Relaxed structures: P-3m1 MgBe2N2(10-11) on Pm-3m CsPbCl3(100)

4 cells of MgBe2N2(10-11) on 2 of CsPbCl3(100), with [1-210] along [010]; the film is strained by −0.6% and −4.2% in the plane and +1.2% along its normal. The learned potential PET-MAD placed the film on the substrate, for up to three pairs of terminations. DFT then relaxed up to 6 Å on each side of the interface, with the rest of the substrate held and the rest of the film rigid, and the same atoms of each slab alone.

The interface (56 Be, 24 Cl, 8 Cs, 28 Mg, 56 N and 8 Pb atoms), relaxed in r2SCAN+rVV10:
180
Lattice="5.6251 0 0 0 11.2503 0 0 0 50.4" pbc="T T F"
Cl 2.775 2.801 6.834
Cl 2.775 8.427 6.834
Cs 5.617 5.624 7.379
Cs 5.617 11.249 7.379
Pb 2.801 2.815 9.605
Pb 2.801 8.44 9.605
Cl 2.793 0.001 9.738
Cl 5.617 2.798 9.743
Cl 2.793 5.627 9.738
Cl 5.617 8.424 9.743
Cs 0 0 12.53
Cl 2.813 2.813 12.53
Cs 0 5.625 12.53
Cl 2.813 8.438 12.53
Cl 2.813 0 15.343
Cl 0 2.813 15.343
Pb 2.813 2.813 15.343
Cl 2.813 5.625 15.343
Cl 0 8.438 15.343
Pb 2.813 8.438 15.343
Cs 0 0 18.155
Cl 2.813 2.813 18.155
Cs 0 5.625 18.155
Cl 2.813 8.438 18.155
Cl 2.813 0 20.968
Cl 0 2.813 20.968
Pb 2.813 2.813 20.968
Cl 2.813 5.625 20.968
Cl 0 8.438 20.968
Pb 2.813 8.438 20.968
Cs 5.456 5.561 23.599
Cs 0.186 11.191 23.599
Cl 2.492 2.85 23.795
Cl 3.163 8.487 23.793
Cl 3.355 0.132 26.104
Cl 2.316 5.754 26.088
Cl 5.182 3.39 26.377
Cl 0.485 9.017 26.379
Pb 2.6 2.633 26.595
Pb 3.064 8.254 26.593
Be 3.541 0.399 28.766
Be 2.134 6.024 28.77
Be 0.726 0.421 28.874
Be 4.949 6.047 28.873
Mg 4.977 3.581 29.012
Mg 0.698 9.207 29.013
N 0.73 5.274 29.202
N 3.545 5.259 29.19
N 2.131 10.884 29.192
N 4.945 10.899 29.202
N 0.741 2.014 29.447
N 3.527 2.025 29.364
Mg 2.125 3.654 29.398
N 2.148 7.65 29.364
N 4.935 7.64 29.448
Mg 3.551 9.279 29.397
Be 2.147 1.274 30.014
Be 4.934 1.289 30.002
Be 0.741 6.914 30.002
Be 3.529 6.899 30.015
Be 3.57 4.95 30.945
Be 0.703 4.958 30.948
Be 2.106 10.575 30.945
Be 4.973 10.583 30.947
N 2.136 4.161 31.505
N 4.949 4.169 31.532
N 0.727 9.794 31.532
N 3.539 9.787 31.505
Mg 0.716 2.553 31.626
Mg 3.553 2.563 31.642
Mg 2.123 8.188 31.642
Mg 4.96 8.179 31.626
N 2.14 0.938 31.743
N 4.94 0.941 31.741
N 0.735 6.566 31.741
N 3.536 6.563 31.743
Be 0.73 0.134 32.311
Be 3.539 0.133 32.298
Be 2.137 5.758 32.298
Be 4.946 5.759 32.311
Be 2.135 3.849 33.253
Be 4.948 3.849 33.253
Be 0.729 9.474 33.253
Be 3.541 9.474 33.253
N 0.729 3.041 33.811
N 3.541 3.041 33.811
N 2.135 8.666 33.811
N 4.947 8.666 33.811
Mg 2.135 1.43 33.932
Mg 4.947 1.43 33.932
Mg 0.729 7.055 33.932
Mg 3.541 7.055 33.932
N 2.135 5.444 34.053
N 4.947 5.444 34.053
N 0.729 11.069 34.053
N 3.541 11.069 34.053
Be 0.729 4.636 34.611
Be 3.541 4.636 34.611
Be 2.135 10.261 34.611
Be 4.947 10.261 34.611
Be 0.729 2.712 35.553
Be 3.541 2.712 35.553
Be 2.135 8.337 35.553
Be 4.948 8.337 35.553
N 2.135 1.904 36.112
N 4.947 1.904 36.112
N 0.729 7.529 36.112
N 3.541 7.529 36.112
Mg 0.729 0.293 36.232
Mg 3.541 0.293 36.232
Mg 2.135 5.918 36.232
Mg 4.947 5.918 36.232
N 0.729 4.306 36.353
N 3.541 4.306 36.353
N 2.135 9.932 36.353
N 4.947 9.932 36.353
Be 2.135 3.499 36.912
Be 4.947 3.499 36.912
Be 0.729 9.124 36.912
Be 3.541 9.124 36.912
Be 2.135 1.575 37.854
Be 4.948 1.575 37.854
Be 0.729 7.2 37.854
Be 3.541 7.2 37.854
N 0.729 0.767 38.412
N 3.541 0.767 38.412
N 2.135 6.392 38.412
N 4.947 6.392 38.412
Mg 0.729 4.781 38.533
Mg 3.541 4.781 38.533
Mg 2.135 10.406 38.533
Mg 4.947 10.406 38.533
N 2.135 3.169 38.654
N 4.947 3.169 38.654
N 0.729 8.794 38.654
N 3.541 8.794 38.654
Be 0.729 2.362 39.212
Be 3.541 2.362 39.212
Be 2.135 7.987 39.212
Be 4.947 7.987 39.212
Be 0.729 0.45 40.143
Be 3.541 0.45 40.143
Be 2.135 6.075 40.143
Be 4.947 6.075 40.143
N 0.729 5.273 40.679
N 3.541 5.273 40.679
N 2.135 10.898 40.679
N 4.948 10.898 40.679
Mg 2.135 3.649 40.819
Mg 4.947 3.649 40.819
Mg 0.729 9.274 40.819
Mg 3.541 9.274 40.819
N 0.728 2.038 40.94
N 3.541 2.038 40.94
N 2.135 7.663 40.94
N 4.947 7.663 40.94
Be 2.135 1.251 41.502
Be 4.947 1.251 41.502
Be 0.729 6.876 41.502
Be 3.541 6.876 41.502
Be 0.728 4.907 42.391
Be 3.541 4.907 42.391
Be 2.134 10.532 42.391
Be 4.947 10.532 42.391
N 2.134 4.179 42.961
N 4.947 4.179 42.961
N 0.728 9.804 42.961
N 3.541 9.804 42.961
Mg 0.728 2.592 43.206
Mg 3.541 2.592 43.206
Mg 2.134 8.217 43.206
Mg 4.947 8.217 43.206
N 2.134 0.926 43.26
N 4.947 0.926 43.26
N 0.728 6.552 43.26
N 3.541 6.552 43.26
Be 0.728 0.13 43.574
Be 3.54 0.13 43.574
Be 2.134 5.755 43.574
Be 4.946 5.755 43.574

The strained slab of P-3m1 MgBe2N2(10-11) alone (56 Be, 28 Mg and 56 N atoms), relaxed in r2SCAN+rVV10:
140
Lattice="5.6251 0 0 0 11.2503 0 0 0 28" pbc="T T F"
Be 0.733 0.444 6.634
Be 3.545 0.444 6.635
Be 2.139 6.069 6.634
Be 4.952 6.069 6.635
N 0.733 5.268 6.941
N 3.545 5.268 6.941
N 2.139 10.893 6.941
N 4.952 10.893 6.941
Mg 2.139 3.602 7.008
Mg 4.952 3.602 7.008
Mg 0.733 9.227 7.008
Mg 3.545 9.227 7.008
N 0.733 2.019 7.242
N 3.545 2.019 7.242
N 2.139 7.644 7.242
N 4.952 7.644 7.242
Be 2.139 1.29 7.817
Be 4.952 1.29 7.817
Be 0.733 6.915 7.817
Be 3.545 6.915 7.817
Be 0.733 4.942 8.72
Be 3.545 4.942 8.72
Be 2.139 10.567 8.72
Be 4.952 10.567 8.72
N 2.139 4.153 9.275
N 4.952 4.153 9.275
N 0.733 9.778 9.275
N 3.545 9.778 9.275
Mg 0.733 2.545 9.405
Mg 3.545 2.545 9.405
Mg 2.139 8.17 9.405
Mg 4.952 8.17 9.405
N 2.139 0.916 9.526
N 4.952 0.916 9.526
N 0.733 6.541 9.526
N 3.545 6.541 9.526
Be 0.733 0.116 10.081
Be 3.545 0.116 10.08
Be 2.139 5.741 10.08
Be 4.952 5.741 10.08
Be 2.14 3.831 11.02
Be 4.952 3.831 11.02
Be 0.733 9.456 11.02
Be 3.546 9.456 11.02
N 0.733 3.023 11.579
N 3.546 3.023 11.579
N 2.139 8.649 11.579
N 4.952 8.649 11.579
Mg 2.139 1.412 11.699
Mg 4.952 1.412 11.699
Mg 0.733 7.037 11.699
Mg 3.546 7.037 11.699
N 2.139 5.426 11.82
N 4.952 5.426 11.82
N 0.733 11.051 11.82
N 3.546 11.051 11.82
Be 0.733 4.618 12.378
Be 3.546 4.618 12.378
Be 2.139 10.243 12.378
Be 4.952 10.243 12.378
Be 0.733 2.694 13.32
Be 3.546 2.694 13.32
Be 2.14 8.319 13.32
Be 4.952 8.319 13.32
N 2.139 1.886 13.879
N 4.952 1.886 13.879
N 0.733 7.511 13.879
N 3.546 7.511 13.879
Mg 0.733 0.275 13.999
Mg 3.546 0.275 13.999
Mg 2.139 5.9 13.999
Mg 4.952 5.9 13.999
N 0.733 4.289 14.12
N 3.546 4.289 14.12
N 2.139 9.914 14.12
N 4.952 9.914 14.12
Be 2.139 3.481 14.679
Be 4.952 3.481 14.679
Be 0.733 9.106 14.679
Be 3.546 9.106 14.679
Be 2.14 1.557 15.621
Be 4.952 1.557 15.621
Be 0.733 7.182 15.621
Be 3.546 7.182 15.621
N 0.733 0.749 16.18
N 3.546 0.749 16.18
N 2.139 6.374 16.18
N 4.952 6.374 16.18
Mg 0.733 4.763 16.3
Mg 3.546 4.763 16.3
Mg 2.139 10.388 16.3
Mg 4.952 10.388 16.3
N 2.139 3.152 16.421
N 4.952 3.152 16.421
N 0.733 8.777 16.421
N 3.546 8.777 16.421
Be 0.733 2.344 16.979
Be 3.546 2.344 16.979
Be 2.139 7.969 16.979
Be 4.952 7.969 16.979
Be 0.733 0.432 17.91
Be 3.546 0.432 17.91
Be 2.139 6.057 17.91
Be 4.952 6.057 17.91
N 0.733 5.255 18.446
N 3.546 5.255 18.446
N 2.14 10.88 18.446
N 4.952 10.88 18.446
Mg 2.139 3.632 18.586
Mg 4.952 3.632 18.586
Mg 0.733 9.257 18.586
Mg 3.546 9.257 18.586
N 0.733 2.02 18.707
N 3.545 2.02 18.707
N 2.139 7.645 18.707
N 4.952 7.645 18.707
Be 2.139 1.233 19.27
Be 4.952 1.233 19.27
Be 0.733 6.858 19.27
Be 3.546 6.858 19.27
Be 0.733 4.889 20.158
Be 3.545 4.889 20.158
Be 2.139 10.514 20.158
Be 4.951 10.514 20.158
N 2.139 4.161 20.729
N 4.951 4.161 20.729
N 0.733 9.786 20.729
N 3.545 9.786 20.729
N 2.139 0.909 21.027
N 4.951 0.909 21.027
Mg 0.733 2.574 20.973
Mg 3.545 2.574 20.973
N 0.733 6.534 21.027
N 3.545 6.534 21.027
Mg 2.139 8.199 20.973
Mg 4.952 8.199 20.973
Be 0.732 0.112 21.342
Be 3.545 0.112 21.342
Be 2.138 5.737 21.342
Be 4.951 5.737 21.342

The interface (56 Be, 24 Cl, 8 Cs, 28 Mg, 56 N and 8 Pb atoms), relaxed in r2SCAN+rVV10:
180
Lattice="5.6251 0 0 0 11.2503 0 0 0 50.4" pbc="T T F"
Pb 2.801 2.806 6.819
Pb 2.801 8.431 6.819
Cl 5.622 2.8 7.212
Cl 2.805 5.62 7.212
Cl 5.622 8.426 7.212
Cl 2.805 11.245 7.212
Cl 2.81 2.803 9.494
Cs 5.623 5.618 9.541
Cl 2.81 8.428 9.494
Cs 5.623 11.243 9.541
Cl 2.813 0 12.365
Cl 0 2.813 12.365
Pb 2.813 2.813 12.365
Cl 2.813 5.625 12.365
Cl 0 8.438 12.365
Pb 2.813 8.438 12.365
Cs 0 0 15.177
Cl 2.813 2.813 15.177
Cs 0 5.625 15.177
Cl 2.813 8.438 15.177
Cl 2.813 0 17.99
Cl 0 2.813 17.99
Pb 2.813 2.813 17.99
Cl 2.813 5.625 17.99
Cl 0 8.438 17.99
Pb 2.813 8.438 17.99
Cs 0 0 20.803
Cl 2.813 2.813 20.803
Cs 0 5.625 20.803
Cl 2.813 8.438 20.803
Cl 0.048 2.924 23.432
Cl 5.584 8.549 23.431
Cl 2.883 0.059 23.471
Cl 2.751 5.685 23.472
Pb 2.887 2.868 23.638
Pb 2.745 8.493 23.637
Cs 0.209 0.188 25.888
Cs 5.425 5.815 25.889
Cl 3.271 2.672 26.417
Cl 2.366 8.298 26.417
Be 3.52 5.298 28.942
Be 2.129 10.923 28.942
Be 0.726 5.292 28.972
Be 4.923 10.917 28.972
Mg 3.518 2.803 29.072
Mg 2.13 8.428 29.072
N 2.123 4.503 29.227
N 4.935 4.501 29.186
N 0.714 10.126 29.187
N 3.526 10.129 29.227
Mg 0.717 2.847 29.316
Mg 4.931 8.473 29.317
N 2.114 1.252 29.512
N 4.936 1.253 29.5
N 0.713 6.878 29.5
N 3.534 6.877 29.512
Be 0.717 0.541 30.099
Be 3.522 0.552 30.105
Be 2.127 6.177 30.105
Be 4.932 6.166 30.099
Be 2.138 4.18 30.99
Be 4.916 4.177 30.99
Be 0.732 9.802 30.99
Be 3.51 9.805 30.99
N 0.714 3.4 31.54
N 4.935 9.025 31.54
N 3.528 3.406 31.565
N 2.121 9.031 31.566
Mg 2.127 1.802 31.68
Mg 4.926 1.802 31.68
Mg 0.722 7.427 31.68
Mg 3.521 7.427 31.68
N 0.714 0.167 31.793
N 3.527 0.172 31.8
N 2.122 5.797 31.8
N 4.934 5.792 31.793
Be 0.715 4.993 32.346
Be 4.934 10.618 32.346
Be 3.528 4.992 32.357
Be 2.121 10.617 32.358
Be 0.715 3.084 33.296
Be 3.528 3.084 33.296
Be 2.121 8.709 33.296
Be 4.934 8.709 33.296
N 2.121 2.276 33.855
N 4.934 2.276 33.855
N 0.715 7.902 33.855
N 3.527 7.902 33.855
Mg 0.715 0.665 33.975
Mg 3.527 0.665 33.975
Mg 2.121 6.29 33.975
Mg 4.934 6.29 33.975
N 0.715 4.679 34.096
N 3.527 4.679 34.096
N 2.121 10.304 34.096
N 4.934 10.304 34.096
Be 2.121 3.871 34.654
Be 4.934 3.871 34.654
Be 0.715 9.496 34.654
Be 3.527 9.496 34.654
Be 2.121 1.947 35.596
Be 4.934 1.947 35.596
Be 0.715 7.572 35.596
Be 3.528 7.572 35.596
N 0.715 1.139 36.155
N 3.527 1.139 36.155
N 2.121 6.764 36.155
N 4.934 6.764 36.155
Mg 0.715 5.153 36.276
Mg 3.527 5.153 36.276
Mg 2.121 10.778 36.276
Mg 4.934 10.778 36.276
N 2.121 3.542 36.396
N 4.934 3.542 36.396
N 0.715 9.167 36.396
N 3.527 9.167 36.396
Be 0.715 2.734 36.955
Be 3.527 2.734 36.955
Be 2.121 8.359 36.955
Be 4.934 8.359 36.955
Be 0.715 0.81 37.897
Be 3.528 0.81 37.897
Be 2.121 6.435 37.897
Be 4.934 6.435 37.897
N 2.121 0.002 38.456
N 4.934 0.002 38.456
N 0.715 5.627 38.456
N 3.527 5.627 38.456
Mg 2.121 4.016 38.576
Mg 4.934 4.016 38.576
Mg 0.715 9.641 38.576
Mg 3.527 9.641 38.576
N 0.715 2.405 38.697
N 3.527 2.405 38.697
N 2.121 8.03 38.697
N 4.934 8.03 38.697
Be 2.121 1.597 39.255
Be 4.934 1.597 39.255
Be 0.715 7.222 39.255
Be 3.527 7.222 39.255
Be 0.715 5.31 40.186
Be 3.527 5.31 40.186
Be 2.121 10.935 40.186
Be 4.934 10.935 40.186
N 2.121 4.508 40.722
N 4.934 4.508 40.722
N 0.715 10.133 40.722
N 3.528 10.133 40.722
Mg 0.715 2.885 40.862
Mg 3.527 2.885 40.862
Mg 2.121 8.51 40.862
Mg 4.934 8.51 40.862
N 2.121 1.273 40.984
N 4.933 1.273 40.984
N 0.714 6.898 40.984
N 3.527 6.898 40.984
Be 0.715 0.486 41.546
Be 3.527 0.486 41.546
Be 2.121 6.111 41.546
Be 4.934 6.111 41.546
Be 2.12 4.142 42.434
Be 4.933 4.142 42.434
Be 0.714 9.767 42.434
Be 3.527 9.767 42.434
N 0.714 3.414 43.004
N 3.527 3.414 43.004
N 2.12 9.039 43.004
N 4.933 9.039 43.004
Mg 2.121 1.827 43.249
Mg 4.933 1.827 43.249
Mg 0.714 7.452 43.249
Mg 3.527 7.452 43.249
N 0.714 0.162 43.303
N 3.527 0.162 43.303
N 2.12 5.787 43.303
N 4.933 5.787 43.303
Be 0.714 4.99 43.618
Be 3.526 4.99 43.618
Be 2.12 10.615 43.618
Be 4.933 10.615 43.618
